Relaxed surfaces of Co2MnO6H (Cm)

Miller indices refer to the conventional cell with roughly a = 13.8 Å, b = 2.8 Å, c = 4.3 Å, beta = 90.5°. A slab's termination, or an adsorbate's site, needn't be the most stable one. Unless it was free, the lattice is the bulk crystal's, which may come from another functional.

A (20-1) slab (12 Co, 6 H, 6 Mn and 36 O atoms, net moment 0.1 μB), relaxed in r2SCAN+rVV10 with the first 24 atoms held:
60
Lattice="5.6495 0 0 1.4227 8.0315 0 0 0 25.2711" pbc="T T F"
O 2.815 2.476 10.772
O 5.64 2.476 10.772
O 1.413 6.843 10.868
O 4.238 6.843 10.868
H 1.406 5.095 11.287
H 4.231 5.095 11.287
Co 1.405 2.518 11.962
Co 4.23 2.518 11.962
O 1.407 4.448 12.038
O 4.231 4.448 12.038
O 1.407 0.71 12.2
O 4.231 0.71 12.2
Mn 1.418 7.618 12.655
Mn 4.242 7.618 12.655
O 2.821 6.465 13.081
O 5.646 6.465 13.081
O 2.82 2.801 13.168
O 5.645 2.801 13.168
Co 2.821 4.646 13.31
Co 5.646 4.646 13.31
O 2.807 0.24 14.403
O 5.632 0.24 14.403
O 1.405 4.607 14.5
O 4.23 4.607 14.5
O 2.816 4.721 7.16
O 5.641 4.72 7.16
H 1.412 7.118 7.529
H 4.229 7.118 7.529
Co 1.412 4.709 8.286
Co 4.236 4.709 8.286
O 1.405 2.875 8.443
O 4.23 2.874 8.443
O 1.411 6.631 8.362
O 4.235 6.631 8.362
Mn 2.816 1.857 9.13
Mn 5.641 1.857 9.13
O 1.404 0.647 9.252
O 4.229 0.648 9.254
O 2.825 4.981 9.551
O 5.649 4.981 9.551
Co 2.825 6.846 9.661
Co 5.65 6.846 9.661
H 1.399 2.717 14.846
H 4.223 2.717 14.845
Co 1.396 0.304 15.601
Co 4.221 0.304 15.601
O 1.401 2.196 15.673
O 4.225 2.196 15.673
O 2.817 6.517 15.944
O 5.642 6.517 15.944
Mn 1.405 5.336 16.153
Mn 4.229 5.336 16.153
O 2.81 0.537 16.816
O 5.635 0.537 16.815
O 2.816 4.299 16.806
O 5.64 4.299 16.806
Co 2.814 2.394 16.981
Co 5.638 2.394 16.981
O 1.401 2.419 18.091
O 4.225 2.419 18.091

A (100) slab (8 Co, 4 H, 4 Mn and 24 O atoms), relaxed in r2SCAN+rVV10 with the first 14 atoms held:
40
Lattice="5.1198 0 0 1.994 4.7059 0 0 0 27.1478" pbc="T T F"
O 0.777 0.518 11.635
O 4.333 2.871 11.635
Co 4.291 1.144 12.296
Co 2.728 3.497 12.296
O 2.779 1.832 13.169
O 6.335 4.185 13.169
O 5.08 1.666 13.979
O 3.517 4.019 13.979
H 5.895 2.208 14.136
H 4.332 4.561 14.136
Co 3.484 2.299 14.815
Co 7.041 4.652 14.815
O 3.403 0.554 15.405
O 1.84 2.907 15.405
O 0.676 0.456 7.103
O 4.231 2.807 7.1
H 5.024 3.329 7.345
H 1.468 0.977 7.356
Co 4.303 1.158 8.01
Co 2.74 3.511 8.01
O 2.623 1.744 8.532
O 6.18 4.097 8.531
O 5.262 1.793 9.415
O 3.699 4.145 9.415
Mn 1.738 1.146 10.155
Mn 5.295 3.499 10.155
O 3.334 0.515 10.873
O 1.771 2.868 10.873
O 0.881 0.583 16.269
O 4.437 2.936 16.269
Mn 6.049 2.293 16.99
Mn 4.486 4.646 16.99
O 2.533 1.656 17.704
O 6.089 4.009 17.704
O 5.186 1.722 18.564
O 3.624 4.075 18.564
Co 3.508 2.303 19.183
Co 7.065 4.656 19.183
O 3.802 0.802 20.107
O 2.239 3.155 20.107

A (001) slab (12 Co, 6 H, 6 Mn and 36 O atoms), relaxed in r2SCAN+rVV10 with the first 24 atoms held:
60
Lattice="5.6495 0 0 -1.4101 6.8392 0 0 0 27.8657" pbc="T T F"
H -0.009 0.639 11.405
H 2.816 0.639 11.405
O 1.407 2.752 12.196
O 4.231 2.752 12.196
O -0.008 0.489 12.384
O 2.817 0.489 12.384
O -0.01 4.985 12.358
O 2.815 4.985 12.358
Co 1.405 5.653 13.344
Co 4.23 5.653 13.344
Co 1.406 1.333 13.357
Co 4.231 1.333 13.357
O -0.005 6.533 14.216
O 2.82 6.533 14.216
O -0.009 1.931 14.386
O 2.815 1.931 14.386
O 1.407 4.247 14.507
O 4.231 4.247 14.507
Mn -0.005 3.537 15.489
Mn 2.82 3.537 15.489
H -0.017 0.672 15.669
H 2.808 0.672 15.669
O 1.398 2.786 16.461
O 4.223 2.786 16.461
H 0.013 2.939 7.567
H 2.838 2.944 7.572
O 0.006 1.955 7.786
O 2.831 1.958 7.787
O 0.021 4.572 7.83
O 2.846 4.573 7.83
Co 1.429 5.376 8.682
Co 4.254 5.376 8.681
Co 1.417 1.701 8.991
Co 4.242 1.7 8.99
O 0.021 6.527 9.055
O 2.846 6.527 9.056
O 0.005 1.789 10.222
O 2.829 1.789 10.222
O 1.423 4.168 10.173
O 4.247 4.168 10.173
Mn 0.003 3.498 11.256
Mn 2.827 3.498 11.256
O -0.029 0.511 16.649
O 2.796 0.511 16.649
O -0.001 5.006 16.641
O 2.824 5.006 16.641
Co 1.381 1.342 17.615
Co 4.206 1.342 17.615
Co 1.382 5.671 17.63
Co 4.207 5.671 17.63
O -0.042 6.539 18.493
O 2.783 6.539 18.493
O -0.028 1.954 18.629
O 2.796 1.954 18.629
O 1.393 4.347 18.824
O 4.218 4.347 18.824
Mn -0.043 3.397 19.676
Mn 2.781 3.397 19.676
O 1.37 2.975 20.697
O 4.195 2.975 20.697

A (201) slab (12 Co, 6 H, 6 Mn and 36 O atoms, net moment 0.2 μB), relaxed in r2SCAN+rVV10 with the first 22 atoms held:
60
Lattice="5.6495 0 0 1.4066 8.0883 0 0 0 25.098" pbc="T T F"
H 2.816 1.776 10.746
H 5.641 1.776 10.746
O 1.407 6.477 11.479
O 4.231 6.477 11.479
O 2.817 2.165 11.657
O 5.641 2.165 11.657
Co 1.406 3.395 12.039
Co 4.231 3.395 12.039
O 2.815 4.446 12.597
O 5.64 4.446 12.597
Mn 2.82 6.392 12.688
Mn 5.644 6.392 12.688
O 1.401 0.16 12.871
O 4.225 0.16 12.871
Co 2.815 1.248 13.356
Co 5.64 1.248 13.356
O 1.405 2.455 13.633
O 4.23 2.455 13.633
O 1.398 6.266 13.91
O 4.223 6.266 13.91
H 2.808 4.053 14.352
H 5.633 4.053 14.352
H 4.21 7.298 7.272
O 1.424 4.171 7.916
O 4.271 4.187 7.918
O 4.225 7.941 7.995
O 1.403 8.021 8.077
Co 1.374 1.07 8.511
Co 4.269 1.069 8.507
O 2.826 2.155 8.849
O 5.645 2.164 8.972
Mn 2.844 4.08 9.033
Mn 5.675 4.124 9.033
O 2.816 5.959 9.255
O 5.652 5.975 9.283
Co 1.393 7.039 9.719
Co 4.221 7.045 9.742
O 1.41 0.15 10.067
O 4.221 0.167 10.067
O 1.412 3.963 10.331
O 4.228 3.964 10.336
O 2.804 0.764 15.094
O 5.649 0.761 15.091
O 5.634 4.441 15.259
O 2.813 4.454 15.259
Co 1.363 5.654 15.658
Co 4.259 5.658 15.655
O 5.635 6.718 16.098
O 2.809 6.72 16.243
Mn 4.225 0.544 16.388
Mn 1.4 0.675 16.363
O 1.396 2.433 16.768
O 4.229 2.396 16.785
Co 5.624 3.543 16.95
Co 2.816 3.556 16.934
H 2.809 6.577 17.212
O 1.401 4.749 17.287
O 4.219 4.749 17.28
O 2.786 0.348 17.467
O 5.661 0.353 17.467

A (40-1) slab (16 Co, 8 H, 8 Mn and 48 O atoms, net moment 0.4 μB), relaxed in r2SCAN+rVV10 with the first 32 atoms held:
80
Lattice="5.6495 0 0 -1.394 10.8908 0 0 0 26.0005" pbc="T T F"
O -0.002 3.84 11.137
O 2.823 3.84 11.137
Co 0.012 8.359 11.576
Co 2.837 8.359 11.576
Mn 0.003 0.489 11.95
Mn 2.828 0.489 11.95
O 1.415 1.699 11.895
O 4.24 1.699 11.895
O 0.013 10.151 11.966
O 2.837 10.151 11.966
Co 1.413 3.484 12.273
Co 4.238 3.484 12.273
H 1.414 6.137 12.496
H 4.239 6.137 12.496
O 1.421 7.926 12.684
O 4.246 7.926 12.684
O 1.415 5.277 12.988
O 4.239 5.277 12.988
O 0.003 3.348 13.504
O 2.828 3.348 13.504
O -0.01 0.521 13.815
O 2.815 0.521 13.815
Co 0.004 5.04 14.254
Co 2.829 5.04 14.254
O 0.005 6.832 14.644
O 2.829 6.832 14.644
Mn 1.426 8.06 14.628
Mn 4.25 8.06 14.628
O 0.013 9.271 14.573
O 2.837 9.271 14.573
Co 1.405 0.165 14.951
Co 4.23 0.165 14.951
H 0.001 1.492 6.944
H 2.826 1.49 6.945
O -0.002 0.796 7.61
O 2.823 0.794 7.611
O 0.004 7.239 8.463
O 2.829 7.243 8.465
Co 1.409 0.851 8.867
Co 4.234 0.851 8.867
O 1.426 2.697 8.985
O 4.25 2.696 8.985
O 1.416 5.069 9.092
O 4.241 5.068 9.092
Mn 0.001 3.88 9.37
Mn 2.826 3.881 9.371
Co 1.421 6.873 9.534
Co 4.246 6.873 9.533
H 1.422 9.545 9.906
H 4.247 9.543 9.904
O -0.006 0.379 9.966
O 2.818 0.375 9.968
O 1.423 8.638 10.308
O 4.248 8.638 10.308
O 0.01 6.668 10.798
O 2.834 6.669 10.796
H 1.408 2.696 15.075
H 4.229 2.698 15.074
O 1.415 4.585 15.373
O 4.24 4.583 15.374
O 1.407 1.922 15.674
O 4.231 1.923 15.672
O 1.424 10.867 16.171
O 4.247 10.865 16.171
O 1.419 8.132 16.499
O 4.242 8.129 16.501
Co -0.006 1.656 16.964
Co 2.822 1.656 16.964
Mn 1.406 4.689 17.182
Mn 4.228 4.69 17.181
O -0.012 3.498 17.445
O 2.814 3.496 17.446
O 0.001 5.869 17.463
O 2.824 5.867 17.461
Co -0.01 7.784 17.668
Co 2.815 7.798 17.702
O 1.4 1.283 18.013
O 4.227 1.293 18.015
O 1.396 7.977 18.757
O 4.212 7.962 18.762
